Relaxed structures from a DFT study of GaCl3 adsorbed on α-quartz SiO2(0001) with 9.7 geminal silanols per nm²

They can include metastable forms and reference structures, such as a clean host or a free molecule. Learned potentials proposed many of the starting structures, and made any amorphous part.

A slab (Cl3GaH28O84Si35), relaxed in r2SCAN+rVV10 with the first 56 atoms held:
151
Lattice="12.8783 0 0 -6.4392 11.153 0 0 0 30" pbc="T T F"
O 4.898 0.035 5
H 0.004 0.703 5.009
O 0.299 1.628 5
H 8.283 2.296 5.009
O 8.578 3.221 5
H 3.683 3.89 5.009
O 3.978 4.815 5
H -0.916 5.483 5.009
O -0.621 6.408 5
H 7.363 7.076 5.009
O 7.658 8.001 5
H 2.764 8.669 5.009
O 3.058 9.595 5
H -1.836 10.263 5.009
H 6.634 0.006 5.192
H 2.035 1.599 5.192
H 10.314 3.192 5.192
H 5.714 4.786 5.192
H 1.115 6.379 5.192
H -3.485 7.972 5.192
H 4.794 9.565 5.192
O 7.541 0.274 5.441
O 2.942 1.867 5.441
O -1.658 3.46 5.441
O 6.621 5.053 5.441
O 2.022 6.647 5.441
O -2.578 8.24 5.441
O 5.701 9.833 5.441
Si 4.106 0.968 6.098
Si -0.493 2.562 6.098
Si 7.786 4.155 6.098
Si 3.187 5.748 6.098
Si -1.413 7.341 6.098
Si 6.866 8.935 6.098
Si 2.267 10.528 6.098
O 9.677 0.513 6.697
O 5.077 2.107 6.697
O 0.478 3.7 6.697
O 8.757 5.293 6.697
O 4.157 6.887 6.697
O -0.442 8.48 6.697
O -5.042 10.073 6.697
O -0.869 1.538 7.291
O 7.41 3.131 7.291
O 2.81 4.724 7.291
O -1.789 6.317 7.291
O 6.49 7.911 7.291
O 1.891 9.504 7.291
O -2.709 11.097 7.291
Si 10.744 0.739 7.89
Si 6.144 2.333 7.89
Si 1.545 3.926 7.89
Si -3.054 5.519 7.89
Si 5.224 7.113 7.89
Si 0.625 8.706 7.89
Si -3.974 10.299 7.89
O 6.62 0.915 8.488
O 2.015 2.502 8.477
O 10.287 4.099 8.491
O 5.704 5.696 8.483
O 1.095 7.283 8.482
O -3.496 8.881 8.486
O 4.779 10.472 8.482
O 10.072 1.576 9.101
O 5.468 3.172 9.094
O 0.87 4.758 9.098
O 9.145 6.354 9.095
O 4.545 7.95 9.095
O -0.048 9.537 9.097
O -4.665 11.129 9.091
Si 1.731 1.471 9.687
Si 10.031 3.07 9.71
Si 5.437 4.667 9.7
Si 0.827 6.254 9.699
Si -3.772 7.848 9.698
Si 4.508 9.446 9.7
Si -0.091 11.03 9.696
O 4.879 0.068 10.345
O 0.283 1.685 10.363
O 8.586 3.27 10.408
O 3.989 4.888 10.379
O -0.626 6.456 10.373
O 7.653 8.061 10.369
O 3.058 9.668 10.376
O 7.477 0.114 10.829
O 2.873 1.7 10.808
O -1.696 3.322 10.819
O 6.584 4.902 10.816
O 1.97 6.494 10.817
O -2.634 8.076 10.822
O 5.653 9.685 10.816
Si 4.17 1.005 11.451
Si -0.404 2.629 11.485
Si 7.858 4.206 11.51
Si 3.277 5.831 11.485
Si -1.338 7.39 11.487
Si 6.948 8.998 11.482
Si 2.342 10.591 11.498
O 5.246 2.112 11.93
O 9.836 0.538 12.021
O 0.689 3.7 11.995
O 4.328 6.944 11.987
O -0.272 8.487 11.992
O -4.859 10.087 11.998
O 8.914 5.286 12.061
O 3.751 0.19 12.78
O -0.859 1.799 12.791
O 7.356 3.363 12.8
O 2.838 4.991 12.793
O -1.783 6.557 12.796
O 6.495 8.158 12.786
O 1.896 9.731 12.79
Si 6.188 2.347 13.218
Si 10.773 0.899 13.298
Si 1.612 4.062 13.279
Si -3.018 5.656 13.327
Si 5.211 7.321 13.296
Si 0.65 8.825 13.282
Si -3.939 10.445 13.286
O 6.962 1.105 13.877
O 2.414 2.803 13.935
O -2.262 4.415 14.03
O 1.404 7.572 13.974
O -3.201 9.2 14.002
O 5.084 10.804 13.998
H 4.142 2.943 14.124
O 5.865 6.061 14.08
H 6.542 0.261 14.155
H 2.001 1.944 14.171
H 10.205 3.553 14.25
H 1 6.716 14.212
H -3.607 8.333 14.207
H 4.66 9.946 14.205
H 0.64 0.034 14.301
O 1.595 0.221 14.283
O 9.886 1.812 14.321
O 5.117 2.99 14.335
H -0.269 4.709 14.321
O 0.686 4.903 14.326
O 8.972 6.585 14.339
H 3.327 8.032 14.275
O 4.28 8.239 14.276
H -1.213 9.529 14.331
O -0.257 9.713 14.312
H 8.938 1.614 14.391
H 8.04 6.341 14.451
H 5.369 5.73 14.849
Cl 7.554 3.649 16.248
Ga 5.449 3.22 16.273
Cl 4.214 4.968 16.586
Cl 4.781 1.379 17.099

A slab (Cl3GaH28O84Si35), relaxed in r2SCAN+rVV10 with the first 56 atoms held:
151
Lattice="12.8783 0 0 -6.4392 11.153 0 0 0 30" pbc="T T F"
O 4.898 0.035 5
H 0.004 0.703 5.009
O 0.299 1.628 5
H 8.283 2.296 5.009
O 8.578 3.221 5
H 3.683 3.89 5.009
O 3.978 4.815 5
H -0.916 5.483 5.009
O -0.621 6.408 5
H 7.363 7.076 5.009
O 7.658 8.001 5
H 2.764 8.669 5.009
O 3.058 9.595 5
H -1.836 10.263 5.009
H 6.634 0.006 5.192
H 2.035 1.599 5.192
H 10.314 3.192 5.192
H 5.714 4.786 5.192
H 1.115 6.379 5.192
H -3.485 7.972 5.192
H 4.794 9.565 5.192
O 7.541 0.274 5.441
O 2.942 1.867 5.441
O -1.658 3.46 5.441
O 6.621 5.053 5.441
O 2.022 6.647 5.441
O -2.578 8.24 5.441
O 5.701 9.833 5.441
Si 4.106 0.968 6.098
Si -0.493 2.562 6.098
Si 7.786 4.155 6.098
Si 3.187 5.748 6.098
Si -1.413 7.341 6.098
Si 6.866 8.935 6.098
Si 2.267 10.528 6.098
O 9.677 0.513 6.697
O 5.077 2.107 6.697
O 0.478 3.7 6.697
O 8.757 5.293 6.697
O 4.157 6.887 6.697
O -0.442 8.48 6.697
O -5.042 10.073 6.697
O -0.869 1.538 7.291
O 7.41 3.131 7.291
O 2.81 4.724 7.291
O -1.789 6.317 7.291
O 6.49 7.911 7.291
O 1.891 9.504 7.291
O -2.709 11.097 7.291
Si 10.744 0.739 7.89
Si 6.144 2.333 7.89
Si 1.545 3.926 7.89
Si -3.054 5.519 7.89
Si 5.224 7.113 7.89
Si 0.625 8.706 7.89
Si -3.974 10.299 7.89
O 6.618 0.913 8.482
O 2.021 2.508 8.488
O 10.294 4.095 8.477
O 5.687 5.693 8.491
O 1.105 7.289 8.484
O -3.504 8.876 8.482
O 4.783 10.475 8.486
O 10.053 1.569 9.091
O 5.472 3.171 9.101
O 0.869 4.766 9.094
O 9.149 6.351 9.098
O 4.545 7.948 9.095
O -0.055 9.544 9.095
O -4.647 11.129 9.097
Si 1.748 1.47 9.696
Si 10.01 3.064 9.687
Si 5.431 4.664 9.71
Si 0.837 6.26 9.7
Si -3.772 7.847 9.699
Si 4.506 9.442 9.698
Si -0.092 11.039 9.7
O 0.279 1.661 10.344
O 4.897 0.108 10.376
O 8.561 3.279 10.363
O 3.986 4.864 10.408
O -0.611 6.481 10.378
O 7.652 8.05 10.372
O 3.053 9.655 10.368
O 7.491 0.125 10.817
O 2.877 1.707 10.829
O -1.727 3.292 10.808
O 6.582 4.916 10.819
O 1.983 6.495 10.816
O -2.63 8.087 10.817
O 5.644 9.67 10.823
Si -0.43 2.597 11.45
Si 4.181 1.03 11.498
Si 7.874 4.222 11.485
Si 3.258 5.799 11.51
Si -1.323 7.424 11.484
Si 6.941 8.983 11.486
Si 2.348 10.591 11.483
O 0.647 3.704 11.929
O 9.858 0.527 11.999
O 5.236 2.131 12.021
O 8.967 5.293 11.994
O -0.273 8.538 11.986
O -4.872 10.08 11.992
O 4.314 6.879 12.061
O 3.735 0.171 12.791
O -0.849 1.783 12.779
O 7.419 3.391 12.79
O 2.757 4.955 12.799
O -1.761 6.583 12.792
O 6.496 8.149 12.796
O 1.895 9.749 12.786
Si 1.588 3.94 13.217
Si 10.778 0.886 13.287
Si 6.173 2.492 13.297
Si -2.988 5.655 13.279
Si 5.261 7.249 13.327
Si 0.61 8.913 13.296
Si -3.95 10.418 13.282
O 2.361 2.697 13.877
O -2.186 4.396 13.935
O 6.923 1.244 13.998
O 6.018 6.007 14.029
O -3.197 9.164 13.973
O 5.077 10.793 14.002
H -0.459 4.536 14.119
O 1.262 7.652 14.079
H 6.5 0.385 14.205
H 1.941 1.853 14.154
H 10.279 3.537 14.171
H 5.606 5.145 14.248
H -3.6 8.308 14.211
H 4.672 9.926 14.207
O 1.582 0.153 14.312
H 8.919 1.627 14.302
O 9.874 1.815 14.284
O 5.287 3.405 14.321
O 0.516 4.584 14.332
H 8.01 6.303 14.32
O 8.965 6.496 14.325
O 4.374 8.178 14.34
H -1.273 9.625 14.275
O -0.321 9.833 14.275
H -5.814 11.122 14.331
H 4.339 3.207 14.392
H 3.443 7.932 14.453
H 0.764 7.321 14.848
Cl 2.948 5.243 16.25
Ga 0.843 4.811 16.271
Cl -0.395 6.558 16.584
Cl 0.176 2.97 17.094

A slab (Cl3GaH28O84Si35), relaxed in r2SCAN+rVV10 with the first 56 atoms held:
151
Lattice="12.8783 0 0 -6.4392 11.153 0 0 0 30" pbc="T T F"
O 4.898 0.035 5
H 0.004 0.703 5.009
O 0.299 1.628 5
H 8.283 2.296 5.009
O 8.578 3.221 5
H 3.683 3.89 5.009
O 3.978 4.815 5
H -0.916 5.483 5.009
O -0.621 6.408 5
H 7.363 7.076 5.009
O 7.658 8.001 5
H 2.764 8.669 5.009
O 3.058 9.595 5
H -1.836 10.263 5.009
H 6.634 0.006 5.192
H 2.035 1.599 5.192
H 10.314 3.192 5.192
H 5.714 4.786 5.192
H 1.115 6.379 5.192
H -3.485 7.972 5.192
H 4.794 9.565 5.192
O 7.541 0.274 5.441
O 2.942 1.867 5.441
O -1.658 3.46 5.441
O 6.621 5.053 5.441
O 2.022 6.647 5.441
O -2.578 8.24 5.441
O 5.701 9.833 5.441
Si 4.106 0.968 6.098
Si -0.493 2.562 6.098
Si 7.786 4.155 6.098
Si 3.187 5.748 6.098
Si -1.413 7.341 6.098
Si 6.866 8.935 6.098
Si 2.267 10.528 6.098
O 9.677 0.513 6.697
O 5.077 2.107 6.697
O 0.478 3.7 6.697
O 8.757 5.293 6.697
O 4.157 6.887 6.697
O -0.442 8.48 6.697
O -5.042 10.073 6.697
O -0.869 1.538 7.291
O 7.41 3.131 7.291
O 2.81 4.724 7.291
O -1.789 6.317 7.291
O 6.49 7.911 7.291
O 1.891 9.504 7.291
O -2.709 11.097 7.291
Si 10.744 0.739 7.89
Si 6.144 2.333 7.89
Si 1.545 3.926 7.89
Si -3.054 5.519 7.89
Si 5.224 7.113 7.89
Si 0.625 8.706 7.89
Si -3.974 10.299 7.89
O 6.618 0.913 8.482
O 2.021 2.508 8.488
O 10.295 4.095 8.477
O 5.687 5.693 8.491
O 1.105 7.289 8.484
O -3.504 8.876 8.482
O 4.782 10.474 8.487
O 10.054 1.569 9.091
O 5.472 3.171 9.101
O 0.868 4.765 9.094
O 9.149 6.351 9.098
O 4.545 7.947 9.095
O -0.054 9.544 9.095
O -4.647 11.13 9.097
Si 1.748 1.47 9.696
Si 10.01 3.064 9.687
Si 5.432 4.664 9.71
Si 0.837 6.26 9.7
Si -3.772 7.847 9.699
Si 4.506 9.442 9.698
Si -0.092 11.039 9.7
O 0.28 1.662 10.345
O 4.897 0.108 10.377
O 8.561 3.279 10.362
O 3.987 4.864 10.408
O -0.611 6.481 10.378
O 7.653 8.05 10.373
O 3.053 9.654 10.369
O 7.492 0.126 10.817
O 2.878 1.707 10.829
O -1.727 3.292 10.808
O 6.583 4.916 10.819
O 1.983 6.495 10.816
O -2.629 8.088 10.817
O 5.645 9.67 10.822
Si 4.182 1.031 11.498
Si -0.43 2.598 11.451
Si 7.875 4.221 11.484
Si 3.258 5.799 11.51
Si -1.322 7.424 11.485
Si 6.941 8.983 11.486
Si 2.348 10.591 11.483
O 0.646 3.705 11.932
O 9.859 0.526 11.998
O 5.236 2.131 12.021
O 8.969 5.292 11.994
O -0.271 8.536 11.988
O -4.872 10.081 11.992
O 4.314 6.88 12.06
O 3.735 0.171 12.791
O -0.849 1.783 12.78
O 7.42 3.391 12.79
O 2.757 4.955 12.8
O -1.761 6.583 12.793
O 6.496 8.149 12.795
O 1.895 9.75 12.787
Si 1.589 3.94 13.219
Si 10.779 0.885 13.287
Si 6.174 2.492 13.297
Si -2.988 5.655 13.279
Si 5.261 7.249 13.326
Si 0.611 8.914 13.297
Si -3.95 10.418 13.282
O 2.363 2.697 13.877
O -2.186 4.397 13.937
O 6.924 1.243 13.997
O 6.017 6.007 14.028
O -3.197 9.164 13.973
O 5.078 10.793 14.002
H -0.455 4.536 14.127
O 1.265 7.655 14.083
H 6.5 0.385 14.204
H 1.942 1.853 14.155
H 10.28 3.537 14.172
H 5.606 5.146 14.248
H -3.601 8.308 14.21
H 4.672 9.926 14.207
O 1.582 0.153 14.312
H 8.919 1.627 14.3
O 9.874 1.814 14.283
O 5.289 3.405 14.322
O 0.52 4.583 14.337
H 8.009 6.302 14.318
O 8.964 6.497 14.323
O 4.374 8.178 14.339
H -1.274 9.625 14.274
O -0.321 9.832 14.276
H -5.813 11.123 14.332
H 4.341 3.206 14.394
H 3.442 7.934 14.453
H 0.768 7.323 14.852
Cl 2.959 5.239 16.248
Ga 0.856 4.806 16.276
Cl -0.379 6.554 16.598
Cl 0.196 2.962 17.099
